Relaxed structures: Fm-3m LaMg3(100) on Cmcm SnSe(010)

5 cells of LaMg3(100) on 8 of SnSe(010), with [031] along [101]; the film is strained by +1.9% and +1.3% in the plane and −1.4% along its normal. The learned potential PET-MAD placed the film on the substrate, for up to three pairs of terminations. DFT then relaxed up to 6 Å on each side of the interface, with the rest of the substrate held and the rest of the film rigid, and the same atoms of each slab alone.

The interface (20 La, 60 Mg, 64 Se and 64 Sn atoms), relaxed in r2SCAN+rVV10:
208
Lattice="8.4568 8.5105 0 -8.4568 8.5105 0 0 0 50.4" pbc="T T F"
Sn -3.308 4.089 7.195
Sn 0.921 4.089 7.195
Sn -7.536 8.344 7.195
Sn -3.308 8.344 7.195
Sn 0.921 8.344 7.195
Sn 5.149 8.344 7.195
Sn -3.308 12.599 7.195
Sn 0.921 12.599 7.195
Se -1.036 2.057 7.441
Se -5.265 6.312 7.441
Se -1.036 6.312 7.441
Se 3.192 6.312 7.441
Se -5.265 10.567 7.441
Se -1.036 10.567 7.441
Se 3.192 10.567 7.441
Se -1.036 14.822 7.441
Se -3.156 4.179 9.895
Se 1.073 4.179 9.895
Se -7.384 8.434 9.895
Se -3.156 8.434 9.895
Se 1.073 8.434 9.895
Se 5.301 8.434 9.895
Se -3.156 12.69 9.895
Se 1.073 12.69 9.895
Sn -1.209 1.939 10.143
Sn -5.438 6.195 10.143
Sn -1.209 6.195 10.143
Sn 3.019 6.195 10.143
Sn -5.438 10.45 10.143
Sn -1.209 10.45 10.143
Sn 3.019 10.45 10.143
Sn -1.209 14.705 10.143
Sn 1.057 2.128 13.131
Sn -3.171 6.383 13.131
Sn 1.057 6.383 13.131
Sn 5.285 6.383 13.131
Sn -3.171 10.638 13.131
Sn 1.057 10.638 13.131
Sn 5.285 10.638 13.131
Sn 1.057 14.893 13.131
Se -1.057 4.255 13.377
Se 3.171 4.255 13.377
Se -5.285 8.511 13.377
Se -1.057 8.511 13.377
Se 3.171 8.51 13.377
Se 7.4 8.511 13.377
Se -1.057 12.766 13.377
Se 3.171 12.766 13.377
Se 1.057 2.128 15.837
Se -3.171 6.383 15.837
Se 1.057 6.383 15.837
Se 5.285 6.383 15.837
Se -3.171 10.638 15.837
Se 1.057 10.638 15.837
Se 5.285 10.638 15.837
Se 1.057 14.893 15.837
Sn -1.057 4.255 16.083
Sn 3.171 4.255 16.083
Sn -5.285 8.511 16.083
Sn -1.057 8.511 16.083
Sn 3.171 8.51 16.083
Sn 7.4 8.511 16.083
Sn -1.057 12.766 16.083
Sn 3.171 12.766 16.083
Sn -3.171 4.255 19
Sn 1.057 4.255 19
Sn -7.4 8.511 19
Sn -3.171 8.511 19
Sn 1.057 8.511 19
Sn 5.285 8.511 19
Sn -3.171 12.766 19
Sn 1.057 12.766 19
Se -1.057 2.128 19.246
Se -5.285 6.383 19.246
Se -1.057 6.383 19.246
Se 3.171 6.383 19.246
Se -5.285 10.638 19.246
Se -1.057 10.638 19.246
Se 3.171 10.638 19.246
Se -1.057 14.893 19.246
Se -3.171 4.255 21.706
Se 1.057 4.255 21.706
Se -7.4 8.511 21.706
Se -3.171 8.511 21.706
Se 1.057 8.511 21.706
Se 5.285 8.511 21.706
Se -3.171 12.766 21.706
Se 1.057 12.766 21.706
Sn -1.057 2.128 21.952
Sn -5.285 6.383 21.952
Sn -1.057 6.383 21.952
Sn 3.171 6.383 21.952
Sn -5.285 10.638 21.952
Sn -1.057 10.638 21.952
Sn 3.171 10.638 21.952
Sn -1.057 14.893 21.952
Sn 0.822 10.796 24.658
Sn 0.675 14.98 24.734
Sn 4.859 6.235 24.802
Sn -3.569 6.513 24.801
Sn 0.41 2.097 24.851
Sn 0.755 6.609 24.866
Sn -3.428 10.618 25.033
Se 7.103 8.498 25.135
Se -1.525 4.024 25.221
Se 3.093 4.099 25.198
Se -5.397 8.597 25.211
Sn 4.696 10.943 25.162
Se -1.07 12.789 25.157
Se 3.1 13.119 25.337
Se 2.902 8.191 25.384
Se -0.829 8.74 25.584
Se 0.792 5.716 27.53
Se -2.855 6.691 27.536
Se 1.35 11.151 27.471
Se 5.198 6.269 27.573
Se 0.816 15.06 27.604
Se 0.813 2.098 27.712
Sn 7.071 8.119 27.83
Se -3.125 10.773 27.83
Sn 2.896 3.944 27.889
Sn -5.839 8.604 27.904
Sn -0.736 12.657 27.885
Sn -1.516 4.395 27.955
Sn 2.919 8.181 28.109
Se 4.748 10.272 28.133
Sn -0.094 9.026 28.22
Sn -4.756 5.717 29.239
La -3.407 8.588 29.909
La -1.116 1.83 30.082
La -2.96 13.154 30.062
La 2.793 11.415 30.158
La 1.007 6.779 30.263
Mg 0.964 15.082 30.388
Mg 2.46 3.17 30.784
Mg 4.324 8.23 30.769
Mg -2.43 4.999 30.866
Mg -0.622 10.166 30.856
Mg 6.901 7.38 32.054
Mg -6.617 9.059 32.056
Mg 0.04 12.721 32.136
Mg -4.948 5.964 32.227
Mg 0.053 4.157 32.364
Mg 3.395 5.754 32.417
Mg 1.816 9.171 32.422
Mg -3.332 10.841 32.413
Mg -1.529 7.479 32.462
Mg 5.137 10.935 32.469
Mg -0.737 1.483 34.096
La 4.385 8.321 34.143
Mg 2.597 11.801 34.149
Mg -2.455 13.452 34.13
La 0.912 15.158 34.12
La 2.585 3.182 34.157
Mg 0.942 6.633 34.225
Mg -4.159 8.334 34.179
La -0.737 10.108 34.158
La -2.461 4.93 34.258
Mg 0.087 4.083 36.02
Mg -4.987 5.785 36.02
Mg 3.469 5.787 36.014
Mg -1.605 7.489 36.014
Mg 6.852 7.487 36.02
Mg -6.679 9.191 36.014
Mg 1.778 9.189 36.02
Mg -3.296 10.891 36.02
Mg 5.161 10.893 36.014
Mg 0.087 12.595 36.014
La -0.759 1.531 37.858
Mg 2.624 3.233 37.858
Mg -2.45 4.935 37.858
La 0.932 6.637 37.858
La -4.142 8.339 37.858
Mg 4.316 8.339 37.858
Mg -0.758 10.041 37.858
La 2.623 11.743 37.858
La -2.451 13.445 37.858
Mg 0.933 15.148 37.858
Mg 0.095 4.082 39.638
Mg -4.979 5.784 39.638
Mg 6.861 7.486 39.638
Mg 1.787 9.188 39.638
Mg -3.288 10.89 39.638
Mg 3.475 5.787 39.65
Mg -1.599 7.489 39.65
Mg -6.673 9.192 39.65
Mg 5.166 10.894 39.65
Mg 0.092 12.596 39.65
La 2.629 3.232 41.45
La -2.445 4.934 41.45
La 4.32 8.339 41.45
La -0.754 10.041 41.45
La 0.937 15.147 41.45
Mg -0.755 1.526 41.494
Mg 0.936 6.632 41.494
Mg -4.138 8.335 41.494
Mg 2.627 11.739 41.494
Mg -2.447 13.441 41.494
Mg 0.091 4.083 43.383
Mg -4.983 5.785 43.383
Mg 3.471 5.78 43.377
Mg -1.603 7.483 43.377
Mg 6.857 7.487 43.383
Mg -6.677 9.185 43.377
Mg 1.782 9.189 43.383
Mg -3.292 10.891 43.383
Mg 5.163 10.887 43.377
Mg 0.088 12.589 43.377

The strained slab of Fm-3m LaMg3(100) alone (20 La and 60 Mg atoms), relaxed in r2SCAN+rVV10:
80
Lattice="8.4568 8.5105 0 -8.4568 8.5105 0 0 0 25.92" pbc="T T F"
La -0.794 1.517 6.425
La 0.899 6.631 6.425
La -4.176 8.329 6.425
La 2.59 11.732 6.425
La -2.483 13.438 6.425
Mg 2.59 3.223 6.644
Mg -2.486 4.926 6.644
Mg 4.281 8.33 6.646
Mg -0.792 10.032 6.645
Mg 0.897 15.139 6.646
Mg 0.052 4.073 8.324
Mg -5.022 5.776 8.326
Mg 3.436 5.777 8.336
Mg -1.639 7.479 8.336
Mg 6.817 7.478 8.33
Mg -6.712 9.181 8.336
Mg 1.744 9.181 8.329
Mg -3.33 10.883 8.326
Mg 5.128 10.883 8.336
Mg 0.053 12.585 8.336
Mg -0.793 1.521 10.159
La 2.59 3.224 10.189
La -2.484 4.926 10.189
Mg 0.898 6.626 10.158
Mg -4.176 8.329 10.158
La 4.281 8.33 10.189
La -0.793 10.032 10.189
Mg 2.59 11.734 10.159
Mg -2.485 13.435 10.159
La 0.899 15.138 10.189
Mg 0.052 4.073 12.025
Mg -5.022 5.776 12.025
Mg 3.435 5.777 12.018
Mg -1.639 7.479 12.018
Mg 6.818 7.478 12.025
Mg -6.713 9.181 12.018
Mg 1.744 9.18 12.025
Mg -3.33 10.882 12.025
Mg 5.126 10.884 12.018
Mg 0.052 12.586 12.018
La -0.794 1.522 13.863
Mg 2.59 3.224 13.863
Mg -2.484 4.926 13.863
La 0.898 6.628 13.863
La -4.176 8.33 13.863
Mg 4.282 8.33 13.863
Mg -0.792 10.032 13.863
La 2.589 11.734 13.863
La -2.485 13.436 13.863
Mg 0.899 15.138 13.863
Mg 0.061 4.073 15.642
Mg -5.013 5.775 15.642
Mg 6.826 7.477 15.642
Mg 1.752 9.179 15.642
Mg -3.322 10.881 15.642
Mg 3.44 5.778 15.655
Mg -1.634 7.48 15.655
Mg -6.708 9.182 15.655
Mg 5.132 10.884 15.655
Mg 0.058 12.587 15.655
Mg -0.79 1.517 17.499
La 2.595 3.223 17.454
La -2.479 4.925 17.454
Mg 0.902 6.623 17.499
Mg -4.172 8.325 17.499
La 4.286 8.329 17.454
La -0.788 10.031 17.454
Mg 2.593 11.729 17.499
Mg -2.481 13.432 17.499
La 0.903 15.138 17.454
Mg 0.057 4.074 19.387
Mg -5.017 5.776 19.387
Mg 3.437 5.771 19.381
Mg -1.637 7.473 19.381
Mg 6.822 7.478 19.387
Mg -6.711 9.175 19.381
Mg 1.748 9.18 19.387
Mg -3.326 10.882 19.387
Mg 5.128 10.878 19.381
Mg 0.054 12.58 19.381

The interface (20 La, 60 Mg, 64 Se and 64 Sn atoms), relaxed in r2SCAN+rVV10:
208
Lattice="8.4568 8.5105 0 -8.4568 8.5105 0 0 0 50.4" pbc="T T F"
Sn -3.308 4.089 7.146
Sn 0.921 4.089 7.146
Sn -7.536 8.344 7.146
Sn -3.308 8.344 7.146
Sn 0.921 8.344 7.146
Sn 5.149 8.344 7.146
Sn -3.308 12.599 7.146
Sn 0.921 12.599 7.146
Se -1.036 2.057 7.393
Se -5.265 6.312 7.393
Se -1.036 6.312 7.393
Se 3.192 6.312 7.393
Se -5.265 10.567 7.393
Se -1.036 10.567 7.393
Se 3.192 10.567 7.393
Se -1.036 14.822 7.393
Se -3.156 4.179 9.847
Se 1.073 4.179 9.847
Se -7.384 8.434 9.847
Se -3.156 8.434 9.847
Se 1.073 8.434 9.847
Se 5.301 8.434 9.847
Se -3.156 12.69 9.847
Se 1.073 12.69 9.847
Sn -1.209 1.939 10.095
Sn -5.438 6.195 10.095
Sn -1.209 6.195 10.095
Sn 3.019 6.195 10.095
Sn -5.438 10.45 10.095
Sn -1.209 10.45 10.095
Sn 3.019 10.45 10.095
Sn -1.209 14.705 10.095
Sn 1.057 2.128 13.083
Sn -3.171 6.383 13.083
Sn 1.057 6.383 13.083
Sn 5.285 6.383 13.083
Sn -3.171 10.638 13.083
Sn 1.057 10.638 13.083
Sn 5.285 10.638 13.083
Sn 1.057 14.893 13.083
Se -1.057 4.255 13.329
Se 3.171 4.255 13.329
Se -5.285 8.511 13.329
Se -1.057 8.511 13.329
Se 3.171 8.51 13.329
Se 7.4 8.511 13.329
Se -1.057 12.766 13.329
Se 3.171 12.766 13.329
Se 1.057 2.128 15.789
Se -3.171 6.383 15.789
Se 1.057 6.383 15.789
Se 5.285 6.383 15.789
Se -3.171 10.638 15.789
Se 1.057 10.638 15.789
Se 5.285 10.638 15.789
Se 1.057 14.893 15.789
Sn -1.057 4.255 16.035
Sn 3.171 4.255 16.035
Sn -5.285 8.511 16.035
Sn -1.057 8.511 16.035
Sn 3.171 8.51 16.035
Sn 7.4 8.511 16.035
Sn -1.057 12.766 16.035
Sn 3.171 12.766 16.035
Sn -3.171 4.255 18.952
Sn 1.057 4.255 18.952
Sn -7.4 8.511 18.952
Sn -3.171 8.511 18.952
Sn 1.057 8.511 18.952
Sn 5.285 8.511 18.952
Sn -3.171 12.766 18.952
Sn 1.057 12.766 18.952
Se -1.057 2.128 19.198
Se -5.285 6.383 19.198
Se -1.057 6.383 19.198
Se 3.171 6.383 19.198
Se -5.285 10.638 19.198
Se -1.057 10.638 19.198
Se 3.171 10.638 19.198
Se -1.057 14.893 19.198
Se -3.171 4.255 21.658
Se 1.057 4.255 21.658
Se -7.4 8.511 21.658
Se -3.171 8.511 21.658
Se 1.057 8.511 21.658
Se 5.285 8.511 21.658
Se -3.171 12.766 21.658
Se 1.057 12.766 21.658
Sn -1.057 2.128 21.904
Sn -5.285 6.383 21.904
Sn -1.057 6.383 21.904
Sn 3.171 6.383 21.904
Sn -5.285 10.638 21.904
Sn -1.057 10.638 21.904
Sn 3.171 10.638 21.904
Sn -1.057 14.893 21.904
Sn 1.327 10.784 24.738
Sn 1.252 2.416 24.782
Sn 1.227 6.644 24.82
Sn 5.604 6.567 24.83
Sn -3.188 6.833 24.829
Sn -3.023 10.829 24.833
Sn 5.439 10.965 24.752
Sn 1.391 15.301 24.756
Se -0.928 4.307 25.042
Se 7.592 8.567 25.039
Se 3.208 4.458 25.065
Se 3.208 8.632 25.075
Se 3.252 12.711 25.121
Se -1.05 12.862 25.108
Se -1.118 8.635 25.204
Se -5.195 8.609 25.412
Se 1.16 14.785 27.544
Se 1.127 2.286 27.59
Se -3.104 6.206 27.563
Se 1.071 6.568 27.623
Se 5.493 10.621 27.562
Se 1.006 10.7 27.601
Sn -0.944 4.406 27.715
Se 5.328 6.56 27.651
Sn 7.694 8.791 27.727
Se -3.187 10.864 27.675
Sn 3.357 4.431 27.759
Sn 3.416 8.626 27.769
Sn -0.841 12.838 27.774
Sn -0.869 8.614 27.944
Sn 3.227 12.896 27.901
Sn -4.801 9.081 29.102
Mg -6.522 6.66 30.018
Mg -2.655 7.206 30.002
Mg 1.475 9.789 30.134
Mg 4.695 11.214 30.137
Mg 1.012 1.625 30.228
Mg 2.584 6.285 30.206
Mg 6.171 7.81 30.209
Mg -3.852 11.606 30.405
Mg -0.692 4.559 30.6
Mg -0.817 13.254 30.632
La -4.908 8.826 32.123
La 2.021 12.384 32.217
La 0.134 7.321 32.289
Mg 3.623 8.885 32.263
Mg -1.453 10.652 32.341
Mg 1.868 3.862 32.358
Mg -3.172 5.41 32.41
Mg 0.106 15.74 32.422
La -1.517 1.994 32.466
La 5.159 5.592 32.512
Mg -0.635 4.693 34.138
Mg 1.062 9.841 34.123
Mg -4.069 11.38 34.101
Mg -0.602 13.146 34.133
Mg 1.112 1.24 34.162
Mg -5.737 6.373 34.168
Mg 2.597 6.405 34.208
Mg -2.403 8.081 34.151
Mg 4.385 11.459 34.209
Mg 6.09 8.057 34.283
Mg -1.51 2.107 36.002
La 1.872 3.809 36.002
La -3.202 5.512 36.002
Mg 5.256 5.512 36.002
Mg 0.182 7.214 36.002
Mg -4.892 8.916 36.002
La 3.563 8.916 36.002
La -1.511 10.618 36.002
Mg 1.873 12.32 36.002
La 0.181 15.724 36.002
Mg 1.027 1.257 37.84
Mg -0.665 4.659 37.846
Mg -5.739 6.362 37.846
Mg 2.718 6.363 37.84
Mg -2.356 8.065 37.84
Mg 6.101 8.064 37.846
Mg 1.027 9.766 37.846
Mg -4.047 11.468 37.846
Mg 4.409 11.47 37.84
Mg -0.665 13.172 37.84
La -1.515 2.108 39.622
La 5.25 5.512 39.622
La 0.176 7.214 39.622
La -4.898 8.916 39.622
La 1.867 12.32 39.622
Mg 1.875 3.81 39.669
Mg -3.199 5.512 39.669
Mg 3.566 8.916 39.669
Mg -1.508 10.618 39.669
Mg 0.183 15.725 39.669
Mg 1.03 1.262 41.466
Mg -0.665 4.658 41.456
Mg -5.739 6.36 41.456
Mg 2.722 6.368 41.466
Mg -2.353 8.07 41.466
Mg 6.1 8.062 41.456
Mg 1.026 9.764 41.456
Mg -4.048 11.467 41.456
Mg 4.413 11.474 41.466
Mg -0.661 13.176 41.466
Mg -1.51 2.103 43.083
Mg 5.256 5.507 43.083
Mg 0.182 7.209 43.083
Mg -4.893 8.911 43.083
Mg 1.873 12.315 43.083
La 1.871 3.811 43.345
La -3.203 5.513 43.345
La 3.563 8.917 43.345
La -1.511 10.619 43.345
La 0.18 15.726 43.345

The strained slab of Fm-3m LaMg3(100) alone (20 La and 60 Mg atoms), relaxed in r2SCAN+rVV10:
80
Lattice="8.4568 8.5105 0 -8.4568 8.5105 0 0 0 25.92" pbc="T T F"
Mg 1.038 1.234 6.453
Mg -0.652 4.636 6.459
Mg -5.726 6.338 6.459
Mg 2.729 6.34 6.453
Mg -2.345 8.042 6.453
Mg 6.113 8.04 6.459
Mg 1.039 9.742 6.459
Mg -4.035 11.444 6.459
Mg 4.421 11.446 6.453
Mg -0.653 13.148 6.453
Mg 1.885 3.786 8.372
Mg -3.189 5.488 8.372
Mg 3.576 8.892 8.372
Mg -1.498 10.594 8.372
Mg 0.194 15.701 8.372
La -1.499 2.084 8.465
La 5.267 5.489 8.465
La 0.193 7.191 8.465
La -4.881 8.893 8.465
La 1.884 12.297 8.465
Mg -0.653 4.638 10.246
Mg -5.727 6.34 10.246
Mg 6.113 8.042 10.246
Mg 1.039 9.744 10.246
Mg -4.035 11.446 10.246
Mg 1.039 1.233 10.257
Mg 2.73 6.34 10.257
Mg -2.344 8.042 10.257
Mg 4.421 11.446 10.257
Mg -0.653 13.148 10.257
Mg -1.498 2.085 12.053
La 1.884 3.787 12.052
La -3.191 5.489 12.052
Mg 5.268 5.489 12.053
Mg 0.194 7.191 12.053
Mg -4.881 8.893 12.053
La 3.575 8.893 12.052
La -1.499 10.595 12.052
Mg 1.885 12.297 12.053
La 0.192 15.701 12.052
Mg 1.038 1.234 13.89
Mg -0.653 4.637 13.897
Mg -5.727 6.339 13.897
Mg 2.73 6.34 13.89
Mg -2.345 8.043 13.89
Mg 6.112 8.041 13.897
Mg 1.038 9.743 13.897
Mg -4.036 11.445 13.897
Mg 4.421 11.447 13.89
Mg -0.653 13.149 13.89
La -1.504 2.085 15.672
Mg 1.886 3.787 15.72
Mg -3.188 5.489 15.72
La 5.262 5.489 15.672
La 0.188 7.191 15.672
La -4.886 8.893 15.672
Mg 3.578 8.893 15.72
Mg -1.496 10.596 15.72
La 1.879 12.297 15.672
Mg 0.195 15.702 15.72
Mg 1.042 1.239 17.516
Mg -0.654 4.635 17.506
Mg -5.728 6.338 17.506
Mg 2.733 6.345 17.516
Mg -2.341 8.047 17.516
Mg 6.112 8.04 17.506
Mg 1.038 9.742 17.506
Mg -4.036 11.444 17.506
Mg 4.425 11.452 17.516
Mg -0.65 13.154 17.516
Mg -1.498 2.08 19.133
Mg 5.267 5.484 19.133
Mg 0.193 7.186 19.133
Mg -4.881 8.888 19.133
Mg 1.884 12.292 19.133
La 1.883 3.788 19.395
La -3.191 5.49 19.395
La 3.574 8.895 19.395
La -1.5 10.597 19.395
La 0.192 15.703 19.395
